Relaxed structures from a DFT study of GaMe3 adsorbed on bare monoclinic HfO2(-111)

They can include metastable forms and reference structures, such as a clean host or a free molecule. Learned potentials proposed many of the starting structures, and made any amorphous part.

A slab (C3GaH9Hf36O72), relaxed in r2SCAN+rVV10 with the first 36 atoms held:
121
Lattice="11.8704 0 0 -4.9449 11.0328 0 0 0 30" pbc="T T F"
O 7.925 3.174 5
O 2.319 6.852 5
O -3.286 10.529 5
O 10.59 0.415 5.448
O 4.985 4.093 5.448
O -0.62 7.771 5.448
O 4.385 0.5 5.553
O -1.22 4.177 5.553
O 5.045 7.855 5.553
O 8.164 0.628 5.949
Hf 9.442 2.306 5.904
O 2.559 4.306 5.949
Hf 3.837 5.984 5.904
O -3.046 7.983 5.949
Hf -1.768 9.662 5.904
O 1.771 1.988 6.135
O 8.036 5.665 6.135
O 2.431 9.343 6.135
Hf 3.791 2.556 6.16
Hf -1.815 6.234 6.16
Hf 4.451 9.911 6.16
Hf 6.25 0.095 6.445
Hf 0.579 0.316 6.425
Hf 0.645 3.773 6.445
Hf 6.844 3.994 6.425
Hf 6.91 7.45 6.445
Hf 1.239 7.671 6.425
O 5.826 2.099 6.943
O 0.221 5.776 6.943
O 6.486 9.454 6.943
O -0.571 2.208 7.154
O 5.695 5.886 7.154
O 0.089 9.564 7.154
O 8.513 3.061 7.492
O 2.908 6.738 7.492
O -2.697 10.416 7.492
O 3.738 2.893 8.13
O -1.867 6.565 8.128
O 4.397 10.252 8.131
O 6.639 0.182 8.499
O 1.032 3.86 8.5
O 7.296 7.537 8.495
O 0.225 0.27 8.739
O 6.491 3.939 8.734
O 0.886 7.616 8.731
Hf 5.487 2.023 9.031
Hf -0.114 5.701 9.031
Hf 6.142 9.385 9.037
O 4.216 0.43 9.191
O -1.391 4.109 9.201
O 4.873 7.785 9.19
Hf -0.296 2.251 9.305
Hf 5.981 5.92 9.27
Hf 0.377 9.595 9.273
Hf 8.542 3.539 9.5
Hf 2.935 7.216 9.502
Hf -2.67 10.889 9.485
O 9.639 1.672 9.585
O 4.041 5.348 9.574
O -1.566 9.027 9.568
Hf 8.377 0.069 9.75
Hf 2.772 3.764 9.736
Hf -2.837 7.435 9.73
O 1.765 1.839 10.04
O 8.027 5.514 10.036
O 2.422 9.188 10.038
O 7.225 1.922 10.278
O 1.615 5.594 10.282
O -3.984 9.279 10.262
O 4.515 2.879 10.643
O -1.082 6.567 10.636
O 5.168 10.228 10.653
O -0.262 2.728 11.321
O 6.004 6.412 11.275
O 0.399 10.07 11.28
O 8.838 3.585 11.64
O 3.219 7.237 11.619
O -2.373 10.934 11.605
O 2.431 3.676 11.824
O -3.182 7.372 11.806
O 3.069 11.018 11.832
Hf 1.446 1.748 12.26
Hf 7.609 1.999 12.313
Hf 7.668 5.472 12.327
Hf 2.001 5.671 12.337
Hf 2.078 9.131 12.345
Hf -3.604 9.358 12.312
O 0.226 0.114 12.549
Hf 4.466 3.222 12.614
O 6.484 3.79 12.608
Hf -1.136 6.92 12.6
O 0.881 7.459 12.626
Hf 5.126 10.578 12.643
O 5.703 1.474 12.847
O 6.372 8.826 12.846
Hf -1.244 3.503 12.95
O 0.095 5.135 12.886
Hf 5.077 7.154 12.873
Hf -0.518 10.825 12.872
O 9.492 1.573 13.132
O 3.867 5.271 13.223
O -1.736 8.961 13.211
O 3.269 1.676 13.31
O -2.34 5.413 13.27
O 3.929 9.021 13.322
O 0.391 2.533 13.78
O 6.591 6.271 13.766
O 0.992 9.946 13.772
H 9.043 3.493 14.913
H 6.523 10.664 14.94
H 9.813 0.246 15.285
Ga -0.32 2.156 15.547
C 9.975 3.519 15.496
C 10.867 0.284 15.584
H -1.647 4.569 15.662
H 9.631 3.142 16.468
H 1.297 3.837 16.596
H 5.975 10.868 16.579
H 1.95 2.201 16.721
C 1.039 2.797 16.808
H 0.7 2.738 17.844

A slab (C3GaH9Hf36O72), relaxed in r2SCAN+rVV10 with the first 36 atoms held:
121
Lattice="11.8704 0 0 -4.9449 11.0328 0 0 0 30" pbc="T T F"
O 7.925 3.174 5
O 2.319 6.852 5
O -3.286 10.529 5
O 10.59 0.415 5.448
O 4.985 4.093 5.448
O -0.62 7.771 5.448
O 4.385 0.5 5.553
O -1.22 4.177 5.553
O 5.045 7.855 5.553
O 8.164 0.628 5.949
Hf 9.442 2.306 5.904
O 2.559 4.306 5.949
Hf 3.837 5.984 5.904
O -3.046 7.983 5.949
Hf -1.768 9.662 5.904
O 1.771 1.988 6.135
O 8.036 5.665 6.135
O 2.431 9.343 6.135
Hf 3.791 2.556 6.16
Hf -1.815 6.234 6.16
Hf 4.451 9.911 6.16
Hf 6.25 0.095 6.445
Hf 0.579 0.316 6.425
Hf 0.645 3.773 6.445
Hf 6.844 3.994 6.425
Hf 6.91 7.45 6.445
Hf 1.239 7.671 6.425
O 5.826 2.099 6.943
O 0.221 5.776 6.943
O 6.486 9.454 6.943
O -0.571 2.208 7.154
O 5.695 5.886 7.154
O 0.089 9.564 7.154
O 8.513 3.061 7.492
O 2.908 6.738 7.492
O -2.697 10.416 7.492
O 3.738 2.893 8.13
O -1.867 6.565 8.128
O 4.397 10.251 8.131
O 6.639 0.182 8.499
O 1.032 3.86 8.5
O 7.296 7.537 8.495
O 0.225 0.27 8.739
O 6.491 3.939 8.734
O 0.886 7.616 8.731
Hf 5.487 2.023 9.031
Hf -0.114 5.701 9.031
Hf 6.142 9.385 9.037
O 4.216 0.43 9.191
O -1.391 4.109 9.201
O 4.873 7.785 9.19
Hf -0.296 2.251 9.305
Hf 5.981 5.92 9.27
Hf 0.377 9.595 9.273
Hf 8.541 3.538 9.5
Hf 2.935 7.216 9.502
Hf -2.67 10.889 9.485
O 9.639 1.672 9.585
O 4.041 5.348 9.574
O -1.566 9.027 9.568
Hf 8.377 0.069 9.749
Hf 2.772 3.764 9.736
Hf -2.837 7.435 9.73
O 1.765 1.839 10.04
O 8.027 5.514 10.036
O 2.422 9.188 10.038
O 7.225 1.922 10.278
O 1.615 5.594 10.282
O -3.984 9.279 10.262
O 4.515 2.88 10.643
O -1.082 6.568 10.636
O 5.168 10.228 10.653
O -0.262 2.727 11.321
O 6.004 6.412 11.275
O 0.399 10.07 11.28
O 8.838 3.585 11.641
O 3.219 7.237 11.619
O -2.374 10.934 11.605
O 2.431 3.676 11.824
O -3.182 7.372 11.806
O 3.069 11.018 11.832
Hf 1.446 1.748 12.261
Hf 7.61 1.998 12.314
Hf 7.668 5.472 12.327
Hf 2.001 5.671 12.337
Hf 2.078 9.131 12.345
Hf -3.604 9.358 12.312
O 0.226 0.114 12.552
Hf 4.467 3.222 12.614
O 6.484 3.79 12.609
Hf -1.136 6.92 12.6
O 0.881 7.459 12.626
Hf 5.126 10.578 12.642
O 5.703 1.474 12.847
O 6.372 8.825 12.846
O 0.095 5.135 12.886
Hf 5.077 7.154 12.873
Hf -0.518 10.824 12.872
Hf -1.244 3.504 12.95
O 9.492 1.572 13.133
O 3.867 5.271 13.223
O -1.736 8.961 13.211
O 3.269 1.676 13.31
O -2.34 5.413 13.27
O 3.929 9.021 13.322
O 0.392 2.534 13.78
O 6.591 6.271 13.766
O 0.992 9.946 13.773
H 9.04 3.493 14.908
H 6.537 10.669 14.95
H 9.825 0.247 15.289
Ga -0.316 2.163 15.55
C 9.971 3.52 15.493
C 10.878 0.289 15.591
H -1.655 4.57 15.664
H 9.627 3.137 16.463
H 1.296 3.855 16.587
H 5.983 10.877 16.588
H 1.949 2.221 16.732
C 1.038 2.817 16.809
H 0.694 2.768 17.844

A slab (C3GaH9Hf36O72), relaxed in r2SCAN+rVV10 with the first 36 atoms held:
121
Lattice="11.8704 0 0 -4.9449 11.0328 0 0 0 30" pbc="T T F"
O 7.925 3.174 5
O 2.319 6.852 5
O -3.286 10.529 5
O 10.59 0.415 5.448
O 4.985 4.093 5.448
O -0.62 7.771 5.448
O 4.385 0.5 5.553
O -1.22 4.177 5.553
O 5.045 7.855 5.553
O 8.164 0.628 5.949
Hf 9.442 2.306 5.904
O 2.559 4.306 5.949
Hf 3.837 5.984 5.904
O -3.046 7.983 5.949
Hf -1.768 9.662 5.904
O 1.771 1.988 6.135
O 8.036 5.665 6.135
O 2.431 9.343 6.135
Hf 3.791 2.556 6.16
Hf -1.815 6.234 6.16
Hf 4.451 9.911 6.16
Hf 6.25 0.095 6.445
Hf 0.579 0.316 6.425
Hf 0.645 3.773 6.445
Hf 6.844 3.994 6.425
Hf 6.91 7.45 6.445
Hf 1.239 7.671 6.425
O 5.826 2.099 6.943
O 0.221 5.776 6.943
O 6.486 9.454 6.943
O -0.571 2.208 7.154
O 5.695 5.886 7.154
O 0.089 9.564 7.154
O 8.513 3.061 7.492
O 2.908 6.738 7.492
O -2.697 10.416 7.492
O 3.734 2.898 8.137
O -1.87 6.563 8.126
O 4.396 10.24 8.129
O 6.635 0.176 8.497
O 1.037 3.859 8.503
O 7.29 7.537 8.494
O 0.23 0.265 8.732
O 6.487 3.942 8.734
O 0.889 7.612 8.736
Hf 5.481 2.025 9.033
Hf -0.113 5.699 9.036
Hf 6.145 9.377 9.031
O 4.217 0.429 9.198
O -1.386 4.107 9.21
O 4.87 7.785 9.211
Hf -0.286 2.237 9.271
Hf 5.977 5.92 9.283
Hf 0.374 9.589 9.27
Hf 8.538 3.537 9.492
Hf 2.933 7.202 9.514
Hf -2.67 10.896 9.497
O 9.637 1.668 9.556
O 4.04 5.344 9.586
O -1.571 9.03 9.559
Hf 8.371 0.077 9.733
Hf -2.84 7.438 9.727
Hf 2.769 3.754 9.768
O 8.027 5.515 10.037
O 2.428 9.181 10.046
O 1.768 1.843 10.056
O 7.22 1.921 10.269
O 1.617 5.593 10.303
O -3.994 9.272 10.274
O -1.099 6.587 10.616
O 5.186 10.254 10.639
O 4.515 2.87 10.658
O -0.283 2.654 11.282
O 6.006 6.411 11.291
O 0.395 10.051 11.28
O 8.828 3.559 11.608
O -2.388 10.907 11.604
O 3.208 7.231 11.666
O 8.025 0.005 11.812
O -3.175 7.359 11.821
O 2.441 3.683 11.876
Hf 1.406 1.777 12.348
Hf 7.61 1.995 12.32
Hf 7.678 5.451 12.324
Hf 2.072 9.129 12.335
Hf -3.593 9.362 12.325
Hf 1.976 5.683 12.382
Hf 4.488 3.161 12.641
O 6.493 3.774 12.624
Hf -1.161 6.887 12.587
O 0.853 7.46 12.636
Hf 5.125 10.604 12.604
O 0.23 0.114 12.66
O 0.033 5.126 12.655
O 5.704 1.443 12.826
Hf -1.205 3.467 12.847
O 6.366 8.846 12.848
Hf 5.119 7.197 12.909
Hf -0.535 10.791 12.873
O 9.465 1.593 13.223
O 3.962 5.261 13.182
O -1.742 8.956 13.227
O 3.263 1.623 13.314
O -2.343 5.354 13.326
O 3.933 9.084 13.293
O 0.327 2.631 13.767
O 6.645 6.283 13.761
O 0.994 9.937 13.772
H 1.2 4.507 14.845
H 1.263 6.305 14.913
H 5.692 3.626 15.221
Ga 3.741 5.303 15.182
C 1.74 5.372 15.243
H 4.403 7.942 15.219
H 4.156 2.697 15.321
C 4.673 3.614 15.624
C 4.552 7.018 15.794
H 5.611 6.912 16.022
H 1.549 5.356 16.322
H 4.786 3.533 16.708
H 4.01 7.232 16.722

A slab (C3GaH9Hf36O72), relaxed in r2SCAN+rVV10 with the first 36 atoms held:
121
Lattice="11.8704 0 0 -4.9449 11.0328 0 0 0 30" pbc="T T F"
O 7.925 3.174 5
O 2.319 6.852 5
O -3.286 10.529 5
O 10.59 0.415 5.448
O 4.985 4.093 5.448
O -0.62 7.771 5.448
O 4.385 0.5 5.553
O -1.22 4.177 5.553
O 5.045 7.855 5.553
O 8.164 0.628 5.949
Hf 9.442 2.306 5.904
O 2.559 4.306 5.949
Hf 3.837 5.984 5.904
O -3.046 7.983 5.949
Hf -1.768 9.662 5.904
O 1.771 1.988 6.135
O 8.036 5.665 6.135
O 2.431 9.343 6.135
Hf 3.791 2.556 6.16
Hf -1.815 6.234 6.16
Hf 4.451 9.911 6.16
Hf 6.25 0.095 6.445
Hf 0.579 0.316 6.425
Hf 0.645 3.773 6.445
Hf 6.844 3.994 6.425
Hf 6.91 7.45 6.445
Hf 1.239 7.671 6.425
O 5.826 2.099 6.943
O 0.221 5.776 6.943
O 6.486 9.454 6.943
O -0.571 2.208 7.154
O 5.695 5.886 7.154
O 0.089 9.564 7.154
O 8.513 3.061 7.492
O 2.908 6.738 7.492
O -2.697 10.416 7.492
O 3.735 2.889 8.131
O -1.872 6.556 8.128
O 4.394 10.24 8.13
O 6.636 0.178 8.498
O 1.03 3.858 8.503
O 7.294 7.535 8.495
O 0.227 0.268 8.735
O 6.492 3.938 8.733
O 0.886 7.615 8.73
Hf 5.486 2.023 9.031
Hf -0.114 5.7 9.034
Hf 6.144 9.379 9.031
O 4.219 0.429 9.205
O -1.384 4.104 9.231
O 4.874 7.785 9.206
Hf -0.295 2.243 9.304
Hf 5.981 5.916 9.271
Hf 0.374 9.591 9.274
Hf 8.541 3.53 9.503
Hf 2.931 7.21 9.506
Hf -2.671 10.888 9.485
O 9.632 1.665 9.559
O 4.041 5.347 9.569
O -1.573 9.03 9.557
Hf 8.37 0.07 9.741
Hf 2.769 3.767 9.742
Hf -2.84 7.437 9.732
O 1.767 1.838 10.046
O 8.031 5.507 10.043
O 2.422 9.183 10.043
O 7.223 1.918 10.281
O 1.618 5.597 10.29
O -3.99 9.281 10.271
O 4.518 2.886 10.638
O -1.083 6.598 10.618
O 5.182 10.248 10.64
O -0.297 2.624 11.332
O 6.006 6.398 11.273
O 0.388 10.038 11.29
O 8.847 3.554 11.643
O 3.2 7.23 11.634
O -2.392 10.929 11.609
O 2.425 3.67 11.829
O -3.183 7.368 11.81
O 3.074 11.014 11.823
Hf 1.445 1.738 12.273
Hf 7.614 1.982 12.33
Hf 7.666 5.461 12.334
Hf -3.605 9.357 12.329
Hf 1.997 5.662 12.367
Hf 2.069 9.118 12.355
Hf 4.475 3.213 12.606
O 6.496 3.775 12.623
Hf -1.146 6.903 12.585
Hf 5.126 10.568 12.613
O 0.231 0.106 12.677
O 0.044 5.109 12.714
O 0.876 7.441 12.68
O 5.704 1.459 12.829
O 6.357 8.817 12.817
Hf -1.241 3.49 12.94
Hf 5.076 7.141 12.866
Hf -0.524 10.813 12.879
O 9.481 1.547 13.212
O 3.92 5.252 13.177
O -1.741 8.961 13.217
O 3.275 1.671 13.313
O -2.35 5.401 13.277
O 3.931 9.029 13.322
O 0.441 2.622 13.766
O 6.596 6.277 13.766
O 0.993 9.949 13.779
H 2.318 4.834 14.881
H 9.384 3.251 14.977
H 0.868 5.854 15.158
C 1.441 4.996 15.523
Ga 0.351 3.33 15.571
C 10.179 3.718 15.581
H -1.955 4.768 15.698
H 0.158 0.971 16.536
H 10.006 3.223 16.544
H 1.853 5.274 16.496
H 1.839 1.518 16.596
C 0.803 1.827 16.749
H 0.684 2.082 17.804

The free adsorbate (C3GaH9), relaxed in r2SCAN+rVV10:
13
C3GaH9
Ga 0 -0.002 0.002
C 1.724 0.535 0.766
H 1.57 1.017 1.735
H 2.205 1.278 0.124
H 2.411 -0.299 0.902
C -0.338 -1.882 -0.437
H 0.296 -2.179 -1.276
H -1.375 -2.077 -0.712
H -0.07 -2.53 0.4
C -1.385 1.345 -0.327
H -2.242 1.157 0.325
H -1.042 2.364 -0.151
H -1.755 1.273 -1.353
